Relaxed structures: amorphous Ge24As10Te58Se8

A learned potential made each cell by melting and quenching, and DFT then relaxed it at 0 K.

A cell of the glass, with its volume free (10 As, 24 Ge, 8 Se and 58 Te atoms), relaxed in r2SCAN+rVV10:
100
Lattice="14.9732 0 0 0 14.9732 0 0 0 14.9732" pbc="T T T"
Te 14.743 13.616 0.226
Te 6.346 0.748 0.299
Ge 13.457 6.12 0.286
Te 1.852 10.966 0.645
Ge 6.048 12.627 0.571
Te 13.078 8.852 0.832
Se 11.575 0.439 1.048
Se 5.884 9.911 1.01
Ge 8.51 1.676 1.479
Te 5.165 5.308 1.477
Te 10.156 5.775 1.481
As 2.713 1.38 1.593
Ge 3.679 9.598 1.836
Te 3.025 6.948 2.12
Te 13.034 12.375 2.072
Te 9.525 10.233 2.153
Ge 11.013 8.072 2.339
Te 0.226 1.017 2.438
Se 14.142 5.199 2.571
Ge 5.821 0.091 2.799
Se 7.577 3.503 2.757
Se 7.184 13.062 2.797
As 3.44 14.465 3.036
Ge 6.836 9.978 3.431
Te 0.445 8.925 3.527
Te 9.505 0.386 3.617
Te 6.912 7.215 3.718
Te 11.393 2.494 3.762
Ge 13.888 6.917 4.127
As 6.656 1.897 4.367
Se 4.441 2.923 4.438
Ge 4.434 7.533 4.351
Te 3.975 10.157 4.424
Te 13.164 13.759 4.467
As 11.608 7.78 4.71
Te 0.834 2.26 4.899
Ge 3.114 1.026 4.978
Te 10.323 4.677 5.114
Te 12.03 10.33 5.157
Ge 14.611 10.288 5.642
Te 0.457 12.785 5.703
Te 5.817 13.69 6.124
Te 3.433 6.223 6.341
Te 14.669 5.863 6.363
Te 8.609 8.16 6.634
Te 7.042 10.427 6.65
Te 9.222 12.173 6.758
Ge 12.177 5.184 6.936
Te 6.508 4.195 7.054
Te 3.524 14.773 7.278
Te 9.322 1.156 7.387
Te 0.753 9.084 7.715
Ge 7.783 14.093 7.82
Te 12.462 2.922 8.121
Te 4.658 7.848 8.206
Te 11.947 7.37 8.388
Te 0.449 0.542 8.566
Te 2.105 11.322 8.585
Te 11.892 13.68 8.659
Ge 7.866 2.808 8.798
Ge 6.257 5.891 8.979
Ge 9.483 8.009 9.096
Te 12.843 11.197 9.412
Te 1.287 2.962 9.546
Te 9.697 4.433 9.74
Ge 13.873 3.935 10.094
Te 6.712 10.155 10.061
Ge 0.202 12.053 10.274
Te 7.301 13.984 10.346
Te 14.714 6.391 10.389
Te 9.453 10.33 10.359
Te 6.149 1.634 10.47
As 8.167 6.423 10.466
Te 4.763 4.496 10.61
As 12.675 0.171 10.688
As 0.091 14.458 10.963
As 12.299 3.4 11.976
Se 0.381 10.684 12.234
Te 3.073 1.336 12.263
Te 1.371 5.246 12.444
Te 11.808 6.027 12.442
Se 4.286 12.134 12.4
Ge 5.889 10.233 12.583
As 11.52 14.057 12.579
Te 9.599 0.885 12.751
Te 3.891 8.366 12.775
Ge 5.649 5.472 12.968
Ge 2.631 10.592 13.108
Te 11.63 9.532 13.416
Te 14.257 2.559 13.543
Te 7.893 3.968 13.495
Te 8.089 12.047 13.763
Ge 9.521 5.951 13.885
Te 7.717 7.881 13.887
Ge 13.001 0.304 14.139
Te 0.813 7.243 14.235
Te 3.958 3.891 14.325
Ge 9.285 9.851 14.528
Te 3.023 14.723 14.481
As 10.403 2.243 14.939

A cell of the glass, with its volume free (10 As, 24 Ge, 8 Se and 58 Te atoms), relaxed in r2SCAN+rVV10:
100
Lattice="14.878 0 0 0 14.878 0 0 0 14.878" pbc="T T T"
Te 6.23 11.075 0.093
Te 1.741 0.502 0.217
Te 5.539 2.099 0.166
Te 12.563 13.969 0.346
Te 10.223 6.936 0.447
Te 3.986 13.084 0.565
Ge 6.267 14.551 0.569
Se 12.908 9.831 0.776
Te 6.032 7.999 0.962
Te 9.828 10.818 1.459
Ge 12.729 5.38 1.683
Ge 14.485 8.339 1.723
Te 14.42 3.293 1.821
Te 9.7 0.099 2.039
Ge 8.917 2.603 2.053
Ge 13.36 11.789 2.157
Ge 7.533 11.753 2.32
Te 2.835 6.432 2.364
Te 1.837 9.518 2.442
Se 0.877 11.953 2.38
Te 6.704 5.558 2.562
Ge 9.24 6.28 2.781
As 7.245 14.217 2.824
Te 3.193 2.597 3.084
Ge 1.286 4.455 3.309
Te 4.003 13.458 3.35
Te 10.693 4.162 3.408
Se 13.672 6.922 3.441
Ge 1.797 0.269 3.7
Te 6.958 2.755 3.733
Ge 10.394 9.976 3.871
Te 6.723 10.315 4.32
Te 12.872 10.532 4.501
Se 9.759 7.774 4.599
As 13.927 14.067 4.671
Te 13.596 1.766 5.117
Te 4.233 3.552 5.437
Te 8.983 11.561 5.402
Te 4.255 7.718 5.849
Te 1.312 4.574 5.957
Te 0.942 9.732 6.114
Te 2.555 0.389 6.237
Te 13.283 4.933 6.187
Te 11.816 13.125 6.211
Te 6.769 14.844 6.178
Te 7.314 5.14 6.463
Se 3.812 11.974 6.686
As 0.474 13.688 6.719
Te 10.472 0.573 6.92
As 6.148 12.41 7.193
Ge 3.342 9.684 7.328
Ge 14.256 0.899 7.485
Ge 6.023 7.043 7.621
Te 9.857 5.058 7.73
Se 12.353 8.675 7.774
Te 6.998 9.387 8.309
Ge 7.615 1.318 8.39
Ge 14.624 9.262 8.357
Te 1.067 2.495 8.722
Te 12.787 5.368 8.87
Te 1.301 7.23 9.044
Te 5.212 2.301 9.14
Te 12.184 0.952 9.237
Ge 5.721 13.379 9.389
Ge 4.673 9.618 9.514
Te 0.017 11.51 9.602
As 3.926 0.132 9.681
Te 5.098 5.885 9.788
Ge 11.371 9.083 9.929
Te 10.529 11.548 9.938
Se 7.87 14.295 9.898
Ge 13.735 3.172 9.957
Te 9.253 3.359 9.95
Te 9.265 7.384 10.191
Te 4.707 11.661 11.079
As 4.646 7.938 11.308
Te 0.269 14.816 11.471
Te 2.005 7.865 11.611
Te 10.719 5.312 11.708
Te 12.985 8.44 11.875
Ge 13.874 10.921 11.916
As 4.396 0.052 12.132
As 2.189 3.699 12.064
As 5.665 2.182 12.339
Te 14.463 4.056 12.328
Te 8.276 9.057 12.302
Te 11.59 12.233 12.412
Te 8.248 1.368 12.495
Ge 2.271 1.212 12.587
Te 11.565 0.793 13.003
Te 7.228 5.016 13.158
Te 7.613 13.348 13.591
Te 0.875 11.293 13.684
Ge 0.015 13.749 13.9
Te 11.335 3.369 14.019
Ge 7.902 7.296 14.202
Se 2.81 4.184 14.347
Ge 8.652 3.2 14.446
Te 14.714 6.804 14.478
As 2.479 6.555 14.615

A cell of the glass, with its volume free (10 As, 24 Ge, 8 Se and 58 Te atoms), relaxed in r2SCAN+rVV10:
100
Lattice="14.9696 0 0 0 14.9696 0 0 0 14.9696" pbc="T T T"
Se 9.381 14.626 0.057
Te 5.905 7.15 0.229
Ge 3.154 6.538 0.311
Te 10.689 6.259 0.488
Ge 0.799 10.501 0.536
Te 7.175 3.508 0.629
Se 14.773 4.825 0.647
As 6.324 0.988 0.838
Se 13.012 0.704 0.9
As 11.425 13.833 1.025
Ge 12.425 4.351 1.06
As 4.695 11.289 1.301
Se 3.432 4.379 1.504
Te 0.482 8.351 1.941
Ge 5.647 9.085 1.999
Te 0.387 12.648 2.075
Ge 1.295 4.137 2.503
Se 7.875 9.374 2.637
Te 7.985 12.674 2.567
Te 1.128 1.525 2.952
Te 5.084 1.159 3.1
Ge 13.492 1.525 3.117
As 8.285 3.567 3.133
As 3.245 11.742 3.259
Te 9.092 0.09 3.435
Ge 2.214 9.49 3.539
Te 12.19 10.619 3.512
Te 12.368 3.818 3.596
Te 6.438 5.324 3.688
Te 4.226 7.887 3.908
Ge 14.425 11.646 4.328
As 7.259 1.747 4.428
Te 10.121 7.168 4.48
Ge 7.842 10.965 4.617
Te 1.238 5.379 4.87
Te 12.455 0.038 4.953
Te 5.055 10.99 5.187
Ge 11.806 8.908 5.423
Te 3.265 3.658 5.741
Te 0.957 10.009 5.741
Ge 14.533 13.673 5.742
Te 5.676 13.653 5.762
Te 2.154 14.166 5.896
Ge 6.766 6.055 6.194
Te 13.854 7.518 6.368
Ge 10.174 6.238 6.915
Te 14.635 2.232 7.205
Se 8.443 4.652 7.188
Te 7.085 8.519 7.184
Te 10.647 10.387 7.232
Ge 4.629 5.446 7.283
Te 12.461 5.2 7.424
Te 2.775 7.244 7.697
Se 13.669 13.121 7.893
Ge 2.163 2.668 8.102
Ge 9.5 8.266 8.23
Ge 5.17 13.468 8.292
Ge 2.622 13.263 8.36
Te 5.408 1.101 8.69
Te 10.867 2.29 8.697
Te 9.02 14.012 8.739
Ge 14.376 0.279 8.892
Te 1.398 5.226 9.028
Se 5.385 4.642 9.349
Te 1.099 11.257 9.26
Te 7.129 11.996 9.389
Te 5.128 9.468 9.625
Te 13.206 9.088 9.833
Te 1.738 0.047 10.123
Ge 7.586 0.698 10.113
Te 12.463 0.765 10.627
Te 8.868 2.928 10.595
Ge 3.326 3.904 10.582
Te 12.175 11.542 10.706
Te 9.212 8.344 10.906
Te 2.852 10.175 11.11
Te 11.86 5.338 11.367
Ge 9.487 11.307 11.531
Ge 11.761 7.951 11.635
Te 0.307 3.188 11.652
As 4.725 1.408 12.236
Te 0.807 7.155 12.297
Te 6.639 14.557 12.3
Te 6.137 3.569 12.526
Te 3.313 5.943 12.537
Te 10.044 14.164 12.53
Te 5.725 8.571 12.58
Te 14.24 14.104 12.603
Ge 14.108 5.191 13.046
Te 3.241 12.274 13.01
As 10.049 4.83 13.332
Te 14.356 10.605 13.326
Te 6.855 10.947 13.547
Te 0.658 1.417 13.661
As 12.088 12.876 13.711
Te 9.5 10.241 14.038
Te 12.556 8.595 14.163
Te 11.374 2.7 14.297
Te 3.919 0.911 14.716
As 3.1 10.265 14.681

A cell of the glass, with its volume free (10 As, 24 Ge, 8 Se and 58 Te atoms), relaxed in r2SCAN+rVV10:
100
Lattice="14.8667 0 0 0 14.8667 0 0 0 14.8667" pbc="T T T"
Te 2.611 3.195 0.082
Te 12.231 0.253 0.281
Te 12.662 7.954 0.271
Te 1.912 8.553 0.478
As 5.435 9.886 0.486
Te 6.313 0.878 0.577
Ge 6.851 13.105 0.676
Te 13.979 12.204 1.111
As 10.599 9.352 1.151
Te 5.508 6.519 1.442
Te 12.082 4.242 1.699
Ge 0.779 10.363 2
Te 1.402 4.419 2.198
Ge 12.302 1.736 2.426
Te 7.392 4.783 2.431
Te 6.814 11.103 2.389
Te 9.657 7.226 2.488
Se 2.432 0.468 2.643
Te 9.53 13.46 2.752
Te 12.028 10.536 3.031
Te 5.369 2.992 3.131
Te 2.792 11.596 3.277
Te 14.252 8.76 3.576
Te 10.04 1.278 3.713
Ge 1.303 2.255 3.717
Ge 1.093 13.735 4.046
As 13.943 1.251 4.25
Te 5.578 8.408 4.428
Te 5.689 14.725 4.633
Te 4.081 4.838 4.829
Te 2.193 7.913 4.845
Te 8.492 8.133 4.776
Ge 7.494 1.829 5.11
Te 9.332 12.091 5.117
Te 10.639 3.888 5.265
Se 14.286 5.116 5.515
Ge 2.078 10.394 5.536
Ge 13.088 3.062 5.717
Te 2.739 2.711 5.92
Te 6.674 12.591 6.078
Se 2.335 14.339 6.172
Te 11.549 8.431 6.252
Te 14.63 11.448 6.274
Te 7.165 4.107 7.02
Ge 5.437 8.92 6.979
Te 9.058 0.467 7.137
As 13.961 8.448 7.35
Te 3.723 10.847 7.506
Ge 13.92 6.026 7.709
Ge 0.739 13.561 7.744
Ge 9.615 3.118 7.902
Te 7.715 9.789 7.861
Te 13.072 14.341 7.955
Te 4.46 6.713 8.136
Te 13.424 2.194 8.196
As 10.119 7.455 8.196
As 5.278 0.71 8.252
As 7.225 14.038 8.443
Ge 1.853 7.627 8.452
Te 11.62 5.361 8.892
Se 0.962 5.349 8.992
Se 10.625 11.358 8.986
Ge 6.236 2.835 9.11
Te 1.827 1.093 9.215
Ge 13.518 11.455 9.417
As 13.635 8.953 9.726
Ge 11.203 9.107 9.692
Te 1.385 12.077 9.962
As 4.004 14.841 10.278
Te 4.261 4.018 10.401
Se 7.404 7.213 10.625
Te 4.823 10.124 10.707
Te 8.212 3.172 10.779
Ge 4.738 7.44 10.756
Ge 7.54 9.764 10.837
Te 11.018 0.227 10.973
Te 1.77 7.567 11.341
Ge 10.477 12.485 11.318
Te 0.472 1.146 11.642
As 13.24 5.736 11.769
Se 10.485 9.046 11.984
Ge 0.229 13.413 11.998
Te 7.157 13.739 11.962
Ge 8.776 0.94 12.058
Te 4.584 1.837 12.078
Te 13.003 11.792 12.144
Se 12.331 3.581 12.36
Te 2.434 9.806 12.875
Ge 7.404 6.868 13.04
Ge 11.453 7.067 12.99
Te 9.488 5.475 13.707
Te 0.234 5.603 13.732
Te 5.228 5.553 13.735
Te 8.87 12.648 13.844
Te 7.614 9.331 13.882
Te 4.756 12.17 14.24
Te 1.322 13.128 14.368
Ge 13.533 3.667 14.463
Te 8.788 1.662 14.646
Te 0.012 1.422 14.856

A cell of the glass, with its volume free (10 As, 24 Ge, 8 Se and 58 Te atoms), relaxed in r2SCAN+rVV10:
100
Lattice="14.9032 0 0 0 14.9032 0 0 0 14.9032" pbc="T T T"
Te 14.077 5.261 0.132
Ge 5.261 9.879 0.215
Se 0.882 13.397 0.194
Te 4.796 14.021 0.19
Te 13.029 1.46 0.25
Te 12.062 12.03 0.292
Ge 8.274 7.258 0.374
Te 10.654 8.371 0.64
Ge 8.753 4.778 0.767
Ge 6.344 12.002 0.825
Te 2.162 1.538 1.109
Te 14.642 7.777 1.242
Se 3.138 10.362 1.335
Ge 2.881 12.772 1.427
Ge 4.101 3.206 1.507
Ge 9.826 12.711 1.566
Te 6.235 8.028 1.829
Ge 14.113 12.742 1.798
Te 10.897 4.306 2.209
Te 9.641 0.289 2.337
Se 3.513 5.218 2.62
Ge 12.369 7.647 2.638
As 8.33 3.622 2.894
Te 0.226 10.679 2.983
Te 9.066 10.924 3.348
Te 5.483 1.993 3.379
Te 6.637 12.245 3.419
Se 13.839 14.205 3.623
Te 14.169 3.793 3.747
Te 3.012 13.688 3.843
Te 8.053 5.873 4.196
Te 12.549 9.726 4.329
Ge 13.574 6.218 4.386
As 1.108 6.697 4.4
Ge 4.352 4.065 4.545
Te 3.986 9.22 4.507
Ge 0.665 12.751 4.686
Te 8.352 1.781 5.572
Te 12.502 2.339 5.558
Ge 5.919 5.599 5.692
Te 1.501 8.963 5.742
Te 9.841 13.203 5.737
As 10.624 4.232 5.992
Te 10.56 8.394 5.984
Te 2.533 3.112 6.107
Ge 12.038 6.26 6.297
Te 5.829 8.18 6.271
Te 1.957 5.73 6.715
Te 6.235 0.417 6.836
Te 12.846 12.236 6.957
Te 10.262 0.68 7.266
Ge 7.713 13.187 7.334
Te 6.068 11.167 7.479
Te 0.731 12.081 7.479
Se 6.462 4.32 7.637
Te 0.28 1.077 7.868
Te 4.005 13.51 8.138
Se 12.986 6.491 8.467
Te 10.153 3.993 8.566
Te 11.797 10.081 8.579
Te 8.368 7.728 8.724
As 12.715 4.171 9.102
As 13.481 14.51 9.281
Te 2.55 0.708 9.429
Ge 6.594 5.937 9.398
Te 4.384 7.415 9.661
Te 8.765 13.294 9.709
Ge 7.693 10.809 9.949
Ge 3.671 11.521 9.947
As 14.743 12.446 10.003
Te 7.466 1.99 10.266
Ge 10.564 8.082 10.336
Te 0.909 9.183 10.634
As 4.489 3.799 10.789
Te 0.932 4.963 10.791
Te 11.947 11.469 11.142
Te 10.734 1.334 11.171
Te 13.615 1.203 11.385
As 6.829 4.372 11.357
Ge 3.313 5.838 11.442
Te 1.999 13.144 11.48
Te 12.474 4.623 11.694
Te 5.758 11.57 11.723
Te 5.854 0.45 12.05
Te 10.103 6.003 11.979
Te 13.659 8.413 12.146
Te 9.653 9.986 12.056
Ge 4.852 9.148 12.718
Ge 4.33 2.49 12.813
Te 7.394 7.716 12.833
Te 2.017 10.473 12.804
Ge 0.264 6.37 12.905
As 10.585 14.309 13.029
Te 1.796 2.399 13.42
As 13.049 14.336 13.437
Te 9.071 3.049 13.75
Te 2.734 6.982 13.765
Se 5.409 3.755 14.528
Se 8.395 12.375 14.575
Ge 10.452 1.112 14.872

A cell of the glass, with its volume free (10 As, 24 Ge, 8 Se and 58 Te atoms), relaxed in r2SCAN+rVV10:
100
Lattice="15.017 0 0 0 15.017 0 0 0 15.017" pbc="T T T"
Te 2.712 2.211 0.125
Te 4.959 5.805 0.069
Te 13.559 13.215 0.111
Se 6.531 2.015 0.177
Ge 8.815 2.482 0.697
Ge 0.491 11.308 0.726
As 2.588 4.771 0.792
Te 9.916 0.167 1.162
Te 2.868 8.996 1.188
Te 13.8 7.71 1.323
Te 12.185 5.445 1.441
Ge 6.077 3.952 1.514
Te 2.322 13.185 1.54
Te 11.311 11.048 1.949
Te 13.113 1.801 1.972
As 3.709 1.306 2.38
Te 8.456 4.345 2.505
Te 7.351 12.05 2.824
Te 0.002 3.306 3.3
Te 4.41 3.598 3.479
Te 6.147 7.058 3.525
Te 10.427 8.898 3.484
Te 3.689 10.385 3.523
Te 0.507 14.048 3.47
Ge 9.233 0.11 3.699
Ge 1.664 1.344 3.77
Ge 12.97 8.365 3.801
As 5.431 13.503 3.86
Te 1.978 6.66 4.106
Te 6.788 0.673 4.441
Te 9.482 12.632 4.444
Te 14.4 10.43 4.543
Te 10.829 1.866 4.772
Ge 4.047 8.098 4.844
Se 13.344 6.359 5.028
Ge 2.092 11.925 5.603
Ge 7.421 7.385 5.734
Te 9.918 6.74 6.083
Ge 0.38 6.964 6.147
Te 4.785 12.175 6.085
Se 7.56 9.731 6.242
Te 2.45 1.53 6.271
Ge 1.541 14.108 6.826
As 9.323 2.081 6.92
Ge 15.015 9.348 6.869
Te 13.887 14.103 7.041
Te 11.286 10.883 7.283
Ge 9.496 9.03 7.405
Te 5.975 3.926 7.481
Te 4.065 7.966 7.517
Ge 6.173 6.471 7.605
Se 1.846 10.532 7.696
Te 9.915 14.689 7.708
Te 0.715 5.004 7.88
Te 5.825 0.437 8.108
As 14.209 1.448 8.125
Te 11.168 3.626 8.11
Ge 13.091 9.408 8.477
Se 12.32 7.152 8.656
Se 7.554 11.973 8.843
Ge 7.864 14.282 9.232
Se 2.199 14.016 9.256
Ge 7.398 2.79 9.506
Ge 7.555 6.988 9.607
Ge 14.299 6.254 9.658
Se 9.117 8.776 9.732
Te 12.257 1.729 9.842
As 3.563 2.778 9.812
Ge 0.534 0.57 10.018
As 4.268 0.44 10.234
Te 8.905 4.995 10.624
Te 3.703 6.266 10.616
Te 0.645 8.251 10.666
Te 4.273 10.906 10.651
Te 10.919 11.938 10.653
Te 13.354 10.427 10.856
As 6.867 11.062 10.946
Te 1.507 2.512 11.471
Te 13.231 4.729 11.482
Te 5.532 2.737 11.551
Te 13.911 14.302 11.577
Te 5.965 7.388 11.713
Te 8.475 14.883 11.701
Te 12.231 7.118 12.563
Ge 6.981 12.949 12.605
Ge 2.344 7.497 12.696
As 7.406 5.315 12.876
Te 1.309 11.251 13.168
Ge 3.855 11.391 13.187
Te 10.837 12.151 13.44
Te 10.041 3.417 13.545
Te 4.76 13.8 13.665
Te 1.045 5.374 13.751
As 0.069 14.904 13.858
Te 8.555 7.302 14.215
Te 13.569 2.026 14.306
Ge 10.755 5.871 14.307
Te 8.217 11.361 14.269
Te 12.213 9.608 14.687
Te 5.154 9.757 14.81
